Relaxed structures from a DFT study of a free-standing 0.7 nm thick (110) film of Ta (Im-3m); 3 atomic layers, with 6.5 Cl atoms/nm² adsorbed in an ordered layer on the top face

They can include metastable forms, forms that only their symmetry keeps from distorting, and reference structures, such as a clean host or a free molecule. Many lattices were held, and may come from another functional.

A film (1 Cl and 6 Ta atoms), relaxed in PBEsol:
7
Lattice="1.9103 2.7016 0 -3.8206 2.7016 0 0 0 19.7" pbc="T T F"
Ta -3.815 2.705 7.586
Ta -0.949 2.705 7.573
Ta -1.904 1.352 9.768
Ta -2.858 4.053 9.799
Ta -0.948 2.7 11.91
Ta -3.811 2.7 12.219
Cl -0.01 0.045 14.501

A film (1 Cl and 6 Ta atoms), relaxed in PBEsol:
7
Lattice="1.9103 2.7016 0 -3.8206 2.7016 0 0 0 19.7" pbc="T T F"
Ta -0.074 0.063 7.638
Ta -1.058 2.785 7.661
Ta -2.01 1.432 9.867
Ta 0.865 1.425 9.866
Ta -1.1 2.815 12.08
Ta -0.052 0.047 12.161
Cl 0.28 1.839 13.954

A film (1 Cl and 6 Ta atoms), relaxed in r2SCAN:
7
Lattice="1.9103 2.7016 0 -3.8206 2.7016 0 0 0 19.7" pbc="T T F"
Ta -0.081 0.068 7.595
Ta -1.048 2.778 7.621
Ta -2.009 1.432 9.855
Ta 0.862 1.427 9.854
Ta -1.1 2.815 12.098
Ta -0.065 0.057 12.183
Cl 0.292 1.831 14.019
